Relaxed surfaces of ScPt2In2 (P-3m1)

Miller indices refer to the conventional cell with roughly a = 4.5 Å, c = 5.5 Å. A slab's termination, or an adsorbate's site, needn't be the most stable one. Unless it was free, the lattice is the bulk crystal's, which may come from another functional.

A (0001) slab (6 In, 6 Pt and 3 Sc atoms), relaxed in r2SCAN+rVV10:
15
Lattice="4.564 0 0 -2.282 3.9525 0 0 0 29.7182" pbc="T T F"
In 0 2.635 7.511
Pt 2.282 1.318 8.526
Sc 0 0 9.298
Pt 0 2.635 10.294
In 2.282 1.318 11.283
In 0 2.635 12.962
Pt 2.282 1.318 13.993
Sc 0 0 14.859
Pt 0 2.635 15.725
In 2.282 1.318 16.756
In 0 2.635 18.435
Pt 2.282 1.318 19.425
Sc 0 0 20.42
Pt 0 2.635 21.192
In 2.282 1.318 22.207

A (01-11) slab (10 In, 10 Pt and 5 Sc atoms), relaxed in r2SCAN+rVV10:
25
Lattice="4.564 0 0 -2.282 6.7593 0 0 0 29.7481" pbc="T T F"
In 2.282 3.843 7.563
Pt 0 5.367 8.083
Sc 0 0.094 8.432
Pt 2.282 1.528 8.992
In 0 3.072 9.488
In 0 6.012 10.701
Pt 0 0.83 11.099
Sc 2.282 2.33 11.631
Pt 0 3.769 12.233
In 2.282 5.404 12.696
In 0 1.518 13.857
Pt 2.282 3.148 14.303
Sc 0 4.623 14.874
Pt 2.282 6.097 15.445
In 2.282 0.968 15.892
In 2.282 3.842 17.052
Pt 0 5.476 17.515
Sc 0 0.156 18.117
Pt 2.282 1.656 18.649
In 0 3.233 19.047
In 0 6.173 20.26
Pt 0 0.958 20.756
Sc 2.282 2.392 21.317
Pt 0 3.878 21.665
In 2.282 5.402 22.185

A (01-12) slab (12 In, 12 Pt and 6 Sc atoms), relaxed in r2SCAN+rVV10:
30
Lattice="4.564 0 0 0 9.6206 0 0 0 26.325" pbc="T T F"
In 0 3.172 7.338
Sc 0 0.038 7.516
In 0 6.446 7.477
Pt 2.282 8.095 7.639
Pt 2.282 1.627 7.697
Sc 2.282 3.267 9.725
Pt 0 4.83 9.728
In 2.282 6.455 9.743
Pt 0 1.64 9.763
In 2.282 9.612 9.894
In 0 0.122 11.993
Pt 2.282 4.892 12.015
Sc 0 6.475 11.989
In 0 3.236 12.066
Pt 2.282 8.049 12.081
Pt 0 8.189 14.244
Sc 2.282 0.143 14.336
Pt 0 1.726 14.31
In 2.282 3.382 14.259
In 2.282 6.496 14.332
In 0 6.627 16.431
In 0 0.163 16.582
Pt 2.282 1.788 16.597
Sc 0 3.352 16.6
Pt 2.282 4.978 16.562
Pt 0 4.991 18.628
Pt 0 8.143 18.686
In 2.282 0.172 18.848
Sc 2.282 6.581 18.809
In 2.282 3.446 18.987

A (11-20) slab (12 In, 12 Pt and 6 Sc atoms), relaxed in r2SCAN+rVV10:
30
Lattice="5.4832 0 0 0 7.9051 0 0 0 26.31" pbc="T T F"
In 1.944 2.647 7.326
In 3.539 5.258 7.326
Sc 0 0 7.539
Pt 4.667 2.653 7.558
Pt 0.816 5.252 7.558
Pt 0.869 1.28 9.737
In 3.553 1.338 9.724
Sc 0 3.953 9.732
In 1.93 6.567 9.724
Pt 4.615 6.625 9.737
Sc 0 0 12.015
In 1.92 2.643 12.017
Pt 4.621 2.63 12.018
Pt 0.862 5.275 12.018
In 3.563 5.262 12.017
Pt 0.862 1.323 14.292
In 3.563 1.31 14.293
Sc 0 3.953 14.295
In 1.92 6.595 14.293
Pt 4.621 6.582 14.292
Sc 0 0 16.578
In 1.93 2.615 16.586
Pt 4.615 2.672 16.574
Pt 0.869 5.233 16.574
In 3.553 5.291 16.586
Pt 0.816 1.299 18.752
Sc 0 3.953 18.771
Pt 4.667 6.606 18.752
In 3.539 1.305 18.984
In 1.944 6.6 18.984
